Relaxed structures from a DFT study of Al on Si's site at the Si core of the basal 30° Shockley partial in SiC (P63mc)

They can include metastable forms and reference structures, such as a clean host or a free molecule. Learned potentials proposed many of the starting structures, and made any amorphous part.

The defect in the dipole's cell (AlC448Si447, net moment 1 μB), relaxed in r2SCAN:
896
Lattice="19.1785 -20.1684 -0.681 18.2296 20.1684 0.7312 0 0 12.3107" pbc="T T T"
C 20.712 -0.311 0.017
Si 11.869 0.265 0.047
Si 17.146 0.311 0.034
Si 20.817 -2.201 0.136
C 15.396 -0.33 0.089
C 17.27 -17.957 0.19
Si 20.835 -17.333 0.194
C 20.887 -15.442 0.247
C 20.896 -5.353 0.242
Si 19.105 -4.729 0.23
C 19.051 -2.833 0.16
C 24.421 -2.794 0.195
Si 15.491 -2.219 0.194
Si 26.213 -2.162 0.188
C 15.553 -15.433 0.285
Si 19.114 -14.809 0.258
C 19.141 -12.913 0.29
C 24.501 -12.927 0.312
Si 15.586 -12.286 0.325
Si 20.926 -12.29 0.29
C 15.593 -10.403 0.325
C 20.932 -10.398 0.301
Si 17.37 -9.771 0.302
Si 22.714 -9.763 0.321
C 17.361 -7.879 0.284
C 22.705 -7.862 0.315
Si 15.582 -7.26 0.299
Si 20.919 -7.244 0.283
C 15.562 -5.375 0.272
Si 13.782 -4.755 0.312
Si 24.474 -4.696 0.277
C 13.742 -2.862 0.277
Si 10.25 -2.318 0.337
C 13.806 -12.901 0.365
C 10.257 -10.39 0.429
C 26.288 -10.404 0.381
Si 12.037 -9.773 0.376
Si 28.071 -9.767 0.447
C 12.033 -7.892 0.357
Si 10.253 -7.284 0.418
Si 26.284 -7.213 0.387
C 10.249 -5.413 0.422
C 26.276 -5.306 0.354
C 28.066 -7.856 0.472
Si 8.479 -4.784 0.496
Si 29.903 -4.684 0.545
C 8.487 -2.906 0.535
C 31.678 -5.357 0.592
Si 4.998 -2.221 0.65
Si 8.667 0.248 0.592
C 3.221 -2.845 0.664
C 29.994 -2.823 0.67
Si 31.752 -2.205 0.699
C 5.073 -0.327 0.748
C 31.874 -0.296 0.836
Si 3.325 0.312 0.776
Si 35.42 0.319 0.835
Si 30.146 0.37 0.89
C 3.425 2.202 0.872
Si 7.05 2.787 0.937
C 8.848 2.114 0.989
C 30.213 2.261 1.033
Si 33.742 2.845 0.959
C 7.09 4.684 0.995
Si 5.303 5.338 0.963
Si 7.112 7.86 1.038
Si 28.495 2.972 1.149
Si 10.698 5.297 1.121
Si 32.021 5.379 1.07
C 10.69 7.211 1.122
C 28.487 4.824 1.169
Si 26.708 5.424 1.246
C 26.708 7.299 1.235
Si 12.472 7.854 1.205
Si 28.488 7.907 1.175
C 12.465 9.753 1.214
Si 24.926 10.401 1.229
C 24.929 12.281 1.224
Si 12.473 12.923 1.244
C 24.993 2.261 1.327
C 12.498 4.683 1.259
C 23.181 4.756 1.327
Si 16.077 5.35 1.329
Si 21.401 5.375 1.346
C 16.053 7.245 1.284
C 21.384 7.266 1.312
Si 17.827 7.877 1.305
Si 23.152 7.899 1.287
C 17.819 9.765 1.293
C 23.15 9.777 1.267
Si 14.249 10.389 1.26
Si 19.596 10.4 1.293
C 14.255 12.288 1.28
C 19.604 12.292 1.3
Si 17.828 12.915 1.307
Si 23.158 12.909 1.27
C 17.854 14.804 1.338
C 23.175 14.792 1.3
Si 16.082 15.438 1.336
Si 21.41 15.431 1.336
C 14.341 2.189 1.424
C 19.706 2.216 1.432
Si 12.524 2.786 1.355
Si 17.917 2.837 1.43
Si 23.215 2.87 1.379
C 17.866 4.726 1.361
C 16.135 17.334 1.397
Si 17.922 17.963 1.414
C 23.351 -0.295 1.538
Si 19.807 0.321 1.54
Si 25.074 0.368 1.456
C 18.002 19.859 1.493
C 18.06 -0.321 1.578
Si 14.452 0.298 1.602
C 19.931 -17.959 1.718
Si 18.167 -17.329 1.737
C 16.393 -2.846 1.733
C 21.726 -2.821 1.699
Si 18.149 -2.21 1.688
Si 23.497 -2.185 1.694
C 12.664 -0.352 1.695
C 18.216 -15.439 1.792
Si 16.448 -14.804 1.823
Si 21.793 -14.815 1.796
C 21.819 -12.917 1.827
Si 18.253 -12.289 1.834
Si 23.606 -12.294 1.849
C 18.26 -10.401 1.839
Si 20.039 -9.768 1.837
C 14.694 -7.88 1.847
C 20.03 -7.872 1.823
Si 18.248 -7.253 1.816
C 18.224 -5.364 1.78
C 23.579 -5.335 1.817
Si 16.441 -4.739 1.793
Si 21.781 -4.718 1.775
C 27.205 -2.731 1.811
Si 12.828 -2.234 1.808
C 16.471 -12.912 1.854
Si 12.925 -12.273 1.915
C 12.927 -10.397 1.907
C 23.609 -10.398 1.867
Si 14.703 -9.77 1.867
Si 25.394 -9.761 1.911
C 25.386 -7.851 1.916
Si 12.913 -7.265 1.884
Si 23.597 -7.232 1.858
C 12.894 -5.379 1.867
Si 11.114 -4.758 1.944
Si 27.191 -4.665 1.896
Si 9.364 -9.773 1.976
C 9.362 -7.898 1.963
Si 7.589 -7.275 2.023
Si 28.965 -7.224 2.029
C 7.598 -5.4 2.045
C 28.973 -5.324 2.046
C 11.067 -2.832 1.951
Si 5.839 -4.75 2.105
Si 7.665 -2.259 2.117
Si 29.061 -2.181 2.126
Si 32.584 -4.72 2.154
C 5.877 -2.856 2.163
C 32.652 -2.823 2.233
Si 2.348 -2.209 2.214
C 7.827 -0.367 2.195
Si 34.438 -2.203 2.268
C 2.42 -0.314 2.292
Si 0.667 0.318 2.314
Si 6.025 0.287 2.276
C 29.233 -0.282 2.416
C 34.52 -0.305 2.363
Si 32.761 0.33 2.394
C 6.125 2.174 2.443
Si 4.344 2.82 2.428
Si 27.614 0.547 2.492
C 32.847 2.222 2.496
C 4.394 4.713 2.486
Si 9.781 2.727 2.619
Si 31.102 2.873 2.568
C 9.791 4.645 2.624
C 31.128 4.758 2.617
Si 8.001 5.309 2.558
C 8.008 7.221 2.583
C 27.607 2.361 2.707
Si 29.373 5.421 2.697
C 29.376 7.296 2.705
Si 9.793 7.85 2.651
C 9.787 9.754 2.676
Si 11.569 10.393 2.743
Si 25.836 2.927 2.837
C 25.826 4.794 2.804
Si 13.395 5.329 2.8
C 13.376 7.23 2.759
C 24.043 7.284 2.824
Si 15.154 7.866 2.811
Si 20.492 7.886 2.848
Si 25.817 7.906 2.78
C 15.144 9.758 2.806
C 20.486 9.771 2.831
C 25.815 9.778 2.76
Si 16.925 10.395 2.829
Si 22.261 10.404 2.811
C 11.569 12.299 2.769
C 16.933 12.291 2.842
C 22.268 12.291 2.812
Si 15.153 12.915 2.828
Si 20.495 12.915 2.839
C 11.607 2.135 2.897
C 22.354 2.231 2.938
C 15.192 4.713 2.869
C 20.527 4.737 2.897
Si 18.744 5.362 2.892
Si 24.05 5.401 2.85
C 18.721 7.255 2.851
C 15.181 14.807 2.86
C 20.518 14.801 2.869
Si 18.75 15.436 2.886
C 18.797 17.33 2.943
C 26.047 -0.254 3.019
C 17.038 2.206 2.978
Si 15.239 2.824 2.952
Si 20.574 2.849 2.958
C 15.404 -0.334 3.133
C 20.7 -0.311 3.097
Si 17.15 0.311 3.091
Si 22.445 0.337 3.055
C 19.048 -2.834 3.241
Si 20.812 -2.2 3.216
C 17.271 -17.956 3.267
Si 20.836 -17.333 3.269
C 20.888 -15.443 3.325
Si 19.114 -14.809 3.336
C 15.562 -5.376 3.346
C 20.894 -5.354 3.321
Si 19.103 -4.729 3.308
C 13.742 -2.867 3.333
C 24.445 -2.789 3.264
Si 15.491 -2.222 3.259
Si 26.238 -2.142 3.283
Si 11.792 0.255 3.296
C 15.554 -15.433 3.362
C 13.807 -12.9 3.443
C 19.141 -12.914 3.367
C 24.499 -12.925 3.39
Si 15.587 -12.286 3.401
Si 20.926 -12.29 3.367
C 15.593 -10.403 3.4
C 20.931 -10.399 3.379
Si 17.37 -9.771 3.378
Si 22.714 -9.765 3.399
C 12.033 -7.892 3.434
C 17.362 -7.879 3.36
C 22.704 -7.864 3.393
Si 15.583 -7.261 3.376
Si 20.917 -7.245 3.361
C 26.28 -5.303 3.43
Si 13.783 -4.758 3.384
Si 24.478 -4.695 3.353
C 10.256 -10.389 3.506
C 26.287 -10.406 3.459
Si 12.037 -9.773 3.452
Si 28.071 -9.769 3.525
C 28.066 -7.859 3.55
Si 10.253 -7.286 3.486
Si 26.284 -7.215 3.465
C 10.248 -5.416 3.492
Si 8.476 -4.79 3.585
Si 29.89 -4.696 3.617
C 8.475 -2.917 3.646
Si 10.229 -2.316 3.598
C 31.671 -5.347 3.67
C 3.222 -2.844 3.736
C 29.93 -2.792 3.696
Si 5 -2.221 3.719
Si 31.748 -2.192 3.768
C 5.083 -0.327 3.791
Si 3.329 0.312 3.833
Si 8.594 0.263 3.841
C 31.846 -0.291 3.92
Si 35.422 0.321 3.912
C 3.428 2.202 3.946
Si 30.097 0.364 4.001
Si 7.036 2.803 4.022
Si 33.742 2.847 4.038
Si 5.3 5.343 4.041
C 8.812 2.138 4.085
C 30.202 2.248 4.106
C 7.082 4.694 4.074
Si 32.022 5.379 4.149
Si 7.111 7.859 4.116
C 10.219 -0.506 4.16
Si 28.477 2.934 4.24
C 28.483 4.803 4.246
Si 10.7 5.297 4.196
C 10.691 7.211 4.198
C 12.504 4.688 4.33
Si 26.71 5.419 4.325
C 26.709 7.296 4.313
Si 12.473 7.853 4.282
Si 28.487 7.909 4.253
C 12.465 9.753 4.292
C 23.15 9.777 4.345
Si 14.248 10.391 4.338
Si 24.926 10.401 4.306
C 24.93 12.282 4.3
Si 12.47 12.925 4.322
Si 23.159 12.91 4.346
C 24.994 2.261 4.4
Si 12.537 2.796 4.426
C 17.864 4.725 4.439
C 23.181 4.755 4.404
Si 16.075 5.348 4.407
Si 21.402 5.375 4.423
C 16.052 7.245 4.362
C 21.384 7.266 4.389
Si 17.827 7.876 4.383
Si 23.153 7.899 4.364
C 17.818 9.765 4.37
Si 19.596 10.4 4.371
C 14.253 12.292 4.357
C 19.604 12.292 4.378
Si 17.828 12.915 4.385
C 17.855 14.804 4.416
C 23.175 14.792 4.373
Si 16.083 15.438 4.414
Si 21.411 15.432 4.411
Si 25.099 0.369 4.525
C 14.358 2.191 4.496
C 19.703 2.215 4.512
Si 17.914 2.835 4.509
Si 23.219 2.868 4.455
C 16.141 17.334 4.477
Si 17.926 17.963 4.494
C 23.358 -0.29 4.597
Si 19.796 0.32 4.619
C 18.003 19.859 4.573
C 18.041 -0.32 4.658
Si 14.538 0.298 4.664
C 19.934 -17.96 4.796
Si 18.169 -17.33 4.815
C 16.381 -2.842 4.812
C 21.731 -2.821 4.771
Si 18.141 -2.21 4.766
Si 23.504 -2.18 4.766
C 12.848 -0.367 4.752
C 18.216 -15.439 4.87
Si 16.448 -14.805 4.901
Si 21.789 -14.812 4.874
C 16.471 -12.911 4.932
C 21.817 -12.914 4.905
Si 18.252 -12.289 4.911
Si 23.606 -12.295 4.927
C 18.259 -10.401 4.917
C 23.609 -10.398 4.945
Si 14.708 -9.776 4.945
Si 20.038 -9.769 4.915
C 14.705 -7.893 4.924
C 20.028 -7.872 4.901
Si 18.245 -7.253 4.894
Si 23.597 -7.233 4.934
C 12.928 -5.418 4.945
C 18.22 -5.364 4.858
C 23.58 -5.337 4.891
Si 16.435 -4.737 4.871
Si 21.782 -4.719 4.851
C 27.193 -2.734 4.896
Si 12.874 -2.261 4.882
Si 12.925 -12.272 4.992
C 12.928 -10.395 4.985
Si 25.394 -9.762 4.988
C 9.365 -7.89 5.041
C 25.386 -7.851 4.993
Si 12.93 -7.285 4.961
Si 11.154 -4.837 5.018
Si 27.187 -4.664 4.978
C 11.168 -3.008 5.021
Si 9.366 -9.769 5.054
Si 7.588 -7.277 5.102
Si 28.964 -7.226 5.107
C 7.59 -5.405 5.126
C 28.972 -5.322 5.122
Si 5.829 -4.755 5.183
Si 32.582 -4.722 5.232
C 5.844 -2.869 5.242
Si 7.602 -2.251 5.199
Si 29.022 -2.152 5.218
C 32.638 -2.826 5.298
Si 2.357 -2.209 5.292
Si 34.435 -2.203 5.339
C 7.615 -0.358 5.295
C 2.439 -0.313 5.368
C 34.522 -0.306 5.434
Si 0.675 0.317 5.391
Si 5.929 0.303 5.368
C 29.155 -0.258 5.505
Si 32.768 0.33 5.466
C 6.101 2.188 5.524
Si 4.333 2.831 5.508
C 32.847 2.221 5.57
Si 31.098 2.866 5.642
C 4.388 4.72 5.564
Si 8.003 5.31 5.635
Si 9.8 2.74 5.687
C 9.797 4.652 5.701
C 31.127 4.754 5.691
C 8.008 7.221 5.66
Si 9.793 7.848 5.729
C 27.588 2.372 5.784
Si 29.373 5.422 5.767
C 13.374 7.228 5.838
C 29.377 7.297 5.779
C 9.787 9.753 5.754
C 25.816 9.78 5.838
Si 11.569 10.393 5.821
C 11.569 12.3 5.846
C 10.245 -0.515 5.9
Si 25.835 2.931 5.91
C 15.19 4.712 5.949
C 25.821 4.799 5.883
Si 13.393 5.326 5.881
Si 24.049 5.403 5.928
C 18.722 7.255 5.929
C 24.042 7.285 5.901
Si 15.153 7.866 5.888
Si 20.493 7.886 5.926
Si 25.817 7.907 5.857
C 15.144 9.758 5.883
C 20.487 9.771 5.908
Si 16.925 10.394 5.906
Si 22.262 10.404 5.888
C 16.932 12.291 5.919
C 22.27 12.292 5.889
Si 15.152 12.916 5.906
Si 20.496 12.916 5.917
C 15.18 14.808 5.936
C 20.52 14.802 5.947
C 11.638 2.154 5.956
C 22.359 2.23 6.015
Si 15.236 2.823 6.033
Si 20.577 2.848 6.035
C 20.528 4.736 5.974
Si 18.745 5.361 5.97
Si 18.752 15.436 5.964
C 18.803 17.331 6.021
C 25.947 -0.287 6.062
Si 22.454 0.334 6.124
Si 27.588 0.552 6.145
C 17.036 2.206 6.061
C 15.396 -0.33 6.245
C 20.706 -0.312 6.171
Si 11.869 0.265 6.203
Si 17.146 0.311 6.19
C 17.27 -17.957 6.344
Si 20.835 -17.333 6.349
C 19.048 -2.834 6.314
C 24.428 -2.802 6.341
Si 15.491 -2.219 6.35
Si 20.813 -2.202 6.29
C 15.553 -15.434 6.439
C 20.887 -15.442 6.403
Si 19.114 -14.809 6.414
C 19.141 -12.914 6.445
Si 20.926 -12.29 6.446
C 17.361 -7.879 6.439
Si 20.918 -7.246 6.437
C 15.562 -5.375 6.428
C 20.894 -5.355 6.396
Si 19.103 -4.73 6.384
Si 24.471 -4.701 6.431
C 13.742 -2.862 6.432
Si 26.209 -2.148 6.36
C 13.806 -12.901 6.519
C 24.501 -12.928 6.468
Si 15.586 -12.287 6.48
C 15.592 -10.403 6.48
C 20.931 -10.399 6.457
C 26.287 -10.407 6.536
Si 12.037 -9.773 6.532
Si 17.37 -9.772 6.457
Si 22.713 -9.764 6.477
C 12.033 -7.892 6.512
C 22.704 -7.864 6.469
Si 15.582 -7.26 6.454
Si 26.283 -7.216 6.543
C 26.277 -5.304 6.508
Si 13.782 -4.755 6.467
Si 10.25 -2.318 6.493
C 10.257 -10.39 6.584
Si 28.07 -9.77 6.602
C 28.065 -7.86 6.626
Si 10.253 -7.284 6.574
C 10.25 -5.413 6.577
C 31.673 -5.35 6.747
Si 8.479 -4.784 6.651
Si 29.892 -4.699 6.692
C 8.487 -2.906 6.691
C 29.935 -2.799 6.739
Si 8.667 0.248 6.747
C 3.221 -2.845 6.82
Si 4.999 -2.221 6.805
Si 31.753 -2.197 6.842
C 5.074 -0.327 6.903
Si 3.325 0.312 6.931
C 31.877 -0.298 6.987
Si 35.419 0.32 6.989
C 3.425 2.202 7.027
Si 30.142 0.342 7.066
C 8.848 2.114 7.144
Si 7.05 2.787 7.092
Si 33.741 2.845 7.115
C 7.09 4.684 7.15
Si 5.303 5.337 7.118
C 30.203 2.244 7.18
Si 32.02 5.378 7.224
Si 7.112 7.859 7.194
Si 28.483 2.971 7.303
C 28.49 4.826 7.322
Si 10.698 5.297 7.277
C 10.69 7.211 7.278
Si 28.488 7.906 7.33
C 12.498 4.683 7.414
Si 26.71 5.422 7.401
C 16.053 7.245 7.439
C 26.708 7.298 7.39
Si 12.472 7.853 7.36
Si 23.153 7.898 7.442
C 12.465 9.752 7.369
C 17.819 9.765 7.448
C 23.15 9.777 7.423
Si 14.248 10.39 7.416
Si 19.596 10.4 7.448
Si 24.926 10.4 7.385
C 14.253 12.291 7.435
C 24.929 12.281 7.379
Si 12.471 12.924 7.401
Si 23.159 12.909 7.425
C 24.998 2.252 7.48
Si 12.524 2.786 7.51
Si 23.223 2.866 7.534
C 17.866 4.726 7.516
C 23.182 4.753 7.482
Si 16.077 5.35 7.484
Si 21.403 5.373 7.502
C 21.384 7.265 7.467
Si 17.828 7.876 7.46
C 19.604 12.292 7.455
Si 17.828 12.915 7.462
C 17.855 14.804 7.492
C 23.175 14.792 7.456
Si 16.082 15.438 7.491
Si 21.411 15.431 7.491
C 16.139 17.334 7.549
Si 25.072 0.35 7.608
C 14.341 2.189 7.579
C 19.707 2.215 7.589
Si 17.918 2.837 7.586
Si 17.925 17.963 7.569
C 18.002 19.859 7.647
C 18.061 -0.322 7.734
C 23.342 -0.299 7.69
Si 19.809 0.32 7.696
C 21.721 -2.824 7.848
Si 18.149 -2.211 7.843
Si 23.491 -2.188 7.844
Si 14.453 0.298 7.758
C 19.931 -17.959 7.874
Si 18.167 -17.33 7.892
C 18.215 -15.44 7.947
C 18.224 -5.365 7.936
Si 16.441 -4.739 7.948
Si 21.779 -4.72 7.928
C 16.393 -2.846 7.889
C 12.664 -0.352 7.851
Si 16.447 -14.805 7.978
Si 21.792 -14.816 7.951
C 16.471 -12.912 8.009
C 21.818 -12.917 7.982
Si 18.252 -12.29 7.989
Si 23.606 -12.295 8.004
C 18.26 -10.402 7.994
C 23.608 -10.398 8.022
Si 14.703 -9.77 8.022
Si 20.039 -9.768 7.992
C 14.694 -7.88 8.002
C 20.03 -7.872 7.979
Si 12.913 -7.265 8.039
Si 18.248 -7.253 7.971
Si 23.596 -7.234 8.012
C 12.894 -5.379 8.023
C 23.576 -5.339 7.97
C 27.2 -2.726 7.968
Si 12.828 -2.234 7.964
Si 12.925 -12.273 8.07
C 12.927 -10.396 8.062
Si 9.364 -9.773 8.131
Si 25.393 -9.763 8.065
C 9.362 -7.898 8.118
C 25.385 -7.854 8.069
Si 11.114 -4.758 8.099
Si 27.19 -4.662 8.054
C 11.067 -2.832 8.107
Si 7.589 -7.275 8.178
Si 28.964 -7.226 8.183
C 7.598 -5.4 8.201
C 28.972 -5.329 8.194
Si 5.839 -4.75 8.26
Si 32.584 -4.723 8.312
C 5.877 -2.856 8.318
Si 7.665 -2.259 8.272
Si 29.064 -2.178 8.298
C 32.65 -2.826 8.372
Si 2.348 -2.209 8.37
Si 34.437 -2.204 8.415
C 7.827 -0.367 8.35
C 2.419 -0.314 8.447
Si 6.025 0.287 8.432
C 34.523 -0.306 8.516
Si 0.666 0.318 8.469
Si 27.637 0.541 8.517
C 29.274 -0.296 8.609
Si 32.763 0.325 8.555
C 6.125 2.174 8.599
C 32.847 2.219 8.648
Si 4.344 2.82 8.584
C 4.394 4.712 8.641
Si 31.099 2.867 8.718
Si 8.001 5.309 8.713
C 8.008 7.22 8.738
Si 9.781 2.727 8.775
C 9.791 4.645 8.78
C 31.128 4.756 8.768
Si 9.793 7.849 8.806
C 9.787 9.754 8.832
C 27.62 2.365 8.869
Si 29.373 5.421 8.851
C 13.376 7.23 8.915
C 29.376 7.297 8.861
Si 25.817 7.905 8.935
C 25.815 9.778 8.916
Si 11.569 10.392 8.898
C 11.57 12.298 8.924
Si 25.854 2.92 8.987
C 15.192 4.713 9.024
C 25.828 4.792 8.958
Si 13.395 5.329 8.955
Si 18.745 5.361 9.048
Si 24.054 5.398 9.004
C 18.722 7.255 9.006
C 24.043 7.282 8.979
Si 15.154 7.866 8.966
Si 20.493 7.885 9.003
C 15.145 9.758 8.961
C 20.486 9.77 8.986
Si 16.925 10.394 8.984
Si 22.262 10.403 8.966
C 16.933 12.29 8.996
C 22.268 12.291 8.967
Si 15.153 12.915 8.984
Si 20.495 12.915 8.994
C 15.182 14.806 9.014
C 20.518 14.801 9.024
Si 18.75 15.436 9.041
C 11.607 2.135 9.052
C 17.039 2.206 9.134
C 22.359 2.229 9.093
Si 15.239 2.824 9.107
Si 20.577 2.847 9.113
C 20.528 4.736 9.052
C 18.797 17.33 9.099
C 26.055 -0.253 9.163
Si 17.151 0.31 9.247
Si 22.453 0.335 9.212
C 15.405 -0.334 9.289
C 20.706 -0.312 9.257
C 17.27 -17.957 9.422
Si 20.836 -17.334 9.425
C 19.049 -2.834 9.396
C 24.424 -2.791 9.404
Si 15.492 -2.222 9.415
Si 20.814 -2.201 9.371
Si 26.217 -2.145 9.441
C 15.553 -15.434 9.517
C 20.888 -15.443 9.48
Si 19.114 -14.81 9.491
C 19.141 -12.914 9.523
C 24.499 -12.924 9.545
Si 20.926 -12.29 9.523
C 20.931 -10.399 9.534
Si 17.37 -9.771 9.534
C 17.362 -7.879 9.516
C 22.704 -7.863 9.548
Si 15.583 -7.261 9.531
Si 20.918 -7.245 9.516
C 15.563 -5.376 9.502
C 20.894 -5.354 9.476
Si 13.783 -4.757 9.54
Si 19.104 -4.729 9.464
Si 24.475 -4.694 9.504
C 13.743 -2.867 9.489
Si 11.792 0.255 9.451
C 13.807 -12.901 9.597
Si 15.586 -12.287 9.556
C 15.593 -10.403 9.555
C 26.288 -10.405 9.614
Si 12.037 -9.773 9.608
Si 22.714 -9.764 9.555
C 12.033 -7.892 9.589
Si 10.253 -7.286 9.642
Si 26.284 -7.216 9.617
C 10.248 -5.416 9.648
C 26.275 -5.313 9.577
C 10.257 -10.389 9.662
Si 28.071 -9.767 9.681
C 28.066 -7.857 9.705
Si 8.476 -4.79 9.74
C 31.68 -5.362 9.825
Si 29.902 -4.698 9.763
C 8.475 -2.917 9.801
C 29.978 -2.843 9.767
Si 10.229 -2.316 9.753
C 3.221 -2.844 9.891
Si 5 -2.221 9.874
Si 31.738 -2.205 9.914
C 5.082 -0.327 9.946
Si 3.328 0.312 9.988
Si 8.594 0.263 9.996
C 31.864 -0.298 10.082
Si 35.422 0.319 10.068
C 3.428 2.202 10.102
Si 30.116 0.355 10.158
C 8.812 2.138 10.24
Si 7.036 2.803 10.177
Si 33.741 2.845 10.192
C 7.082 4.694 10.229
Si 5.3 5.343 10.197
C 10.219 -0.506 10.315
C 30.216 2.252 10.258
Si 32.021 5.378 10.301
Si 7.111 7.86 10.271
Si 28.49 2.934 10.381
C 28.486 4.805 10.404
Si 10.7 5.297 10.351
C 10.691 7.211 10.354
Si 12.473 7.853 10.438
Si 28.487 7.908 10.408
C 12.465 9.752 10.447
C 12.503 4.688 10.485
Si 26.712 5.418 10.478
C 16.052 7.244 10.517
C 21.384 7.265 10.544
C 26.709 7.296 10.468
Si 17.827 7.876 10.538
Si 23.153 7.899 10.519
C 17.818 9.764 10.525
C 23.15 9.777 10.5
Si 14.249 10.389 10.493
Si 19.596 10.399 10.526
Si 24.926 10.401 10.461
C 14.256 12.286 10.513
C 19.604 12.292 10.533
C 24.93 12.282 10.456
Si 12.475 12.921 10.479
Si 17.828 12.915 10.541
Si 23.159 12.91 10.501
C 23.175 14.792 10.529
C 25.002 2.266 10.556
Si 12.537 2.796 10.581
Si 23.223 2.868 10.609
C 17.865 4.724 10.594
C 23.182 4.755 10.559
Si 16.076 5.348 10.562
Si 21.403 5.374 10.578
C 17.855 14.804 10.571
Si 16.082 15.437 10.569
Si 21.41 15.432 10.567
C 16.136 17.333 10.63
Si 17.923 17.962 10.648
Si 25.123 0.378 10.666
C 14.358 2.191 10.651
C 19.705 2.215 10.667
Si 17.915 2.835 10.664
C 18.003 19.858 10.728
C 18.044 -0.32 10.814
C 23.379 -0.29 10.762
Si 14.537 0.297 10.82
Si 19.799 0.32 10.776
C 21.731 -2.819 10.928
Si 18.143 -2.209 10.921
Si 23.506 -2.182 10.919
C 12.848 -0.367 10.907
C 19.934 -17.961 10.951
Si 18.168 -17.331 10.97
C 18.216 -15.44 11.025
Si 21.789 -14.812 11.03
Si 18.246 -7.252 11.049
C 18.221 -5.363 11.014
C 23.581 -5.334 11.047
Si 16.436 -4.737 11.027
Si 21.784 -4.717 11.007
C 16.383 -2.842 10.967
C 27.098 -2.76 11.018
Si 12.874 -2.261 11.037
Si 16.447 -14.805 11.056
C 16.471 -12.911 11.087
C 21.817 -12.914 11.06
Si 12.925 -12.273 11.147
Si 18.252 -12.289 11.067
Si 23.606 -12.294 11.083
C 12.928 -10.396 11.14
C 18.259 -10.401 11.072
C 23.609 -10.398 11.1
Si 14.708 -9.776 11.1
Si 20.039 -9.768 11.07
Si 25.394 -9.761 11.144
C 14.705 -7.893 11.08
C 20.029 -7.872 11.057
C 25.387 -7.85 11.148
Si 12.93 -7.285 11.117
Si 23.599 -7.231 11.09
C 12.928 -5.418 11.1
Si 27.172 -4.652 11.122
Si 9.366 -9.769 11.21
C 9.365 -7.89 11.196
Si 11.154 -4.837 11.174
C 11.168 -3.008 11.176
Si 7.588 -7.277 11.257
Si 28.964 -7.214 11.263
C 7.59 -5.405 11.281
C 28.972 -5.31 11.277
Si 5.829 -4.755 11.339
Si 32.582 -4.726 11.387
C 5.844 -2.87 11.398
Si 7.602 -2.251 11.354
Si 2.355 -2.209 11.447
Al 29.012 -2.176 11.366
C 32.637 -2.83 11.454
Si 34.429 -2.205 11.494
C 7.615 -0.358 11.45
C 2.438 -0.313 11.524
Si 0.674 0.317 11.547
Si 5.929 0.303 11.523
C 34.526 -0.308 11.594
Si 32.772 0.325 11.623
C 29.186 -0.19 11.674
C 6.101 2.188 11.679
C 32.851 2.22 11.727
Si 4.333 2.831 11.664
C 4.388 4.72 11.719
Si 9.8 2.74 11.842
Si 31.105 2.871 11.793
C 31.129 4.757 11.847
Si 8.003 5.31 11.79
C 8.008 7.221 11.816
C 27.588 2.376 11.948
C 9.797 4.652 11.857
Si 29.374 5.422 11.922
C 29.377 7.297 11.936
Si 9.793 7.849 11.884
C 9.787 9.754 11.91
C 25.821 4.801 12.039
Si 13.393 5.326 12.036
C 13.374 7.228 11.994
Si 15.154 7.865 12.044
Si 25.817 7.907 12.012
C 15.145 9.756 12.039
C 25.816 9.78 11.993
Si 11.569 10.394 11.976
Si 22.262 10.404 12.044
C 11.568 12.3 12.002
C 22.269 12.292 12.044
C 10.245 -0.515 12.056
C 11.638 2.154 12.112
Si 25.829 2.938 12.068
C 15.19 4.712 12.105
C 20.528 4.736 12.129
Si 18.745 5.361 12.125
Si 24.048 5.404 12.082
C 18.722 7.255 12.084
C 24.042 7.286 12.057
Si 20.493 7.886 12.081
C 20.487 9.771 12.064
Si 16.925 10.394 12.062
C 16.933 12.29 12.074
Si 15.153 12.914 12.062
Si 20.496 12.916 12.072
C 15.182 14.805 12.092
C 20.519 14.802 12.102
Si 18.751 15.436 12.119
Si 27.626 0.562 12.157
C 17.036 2.206 12.215
C 22.36 2.231 12.169
Si 15.235 2.823 12.188
Si 20.577 2.848 12.189
C 18.8 17.331 12.177
C 25.995 -0.271 12.253
Si 22.461 0.336 12.28
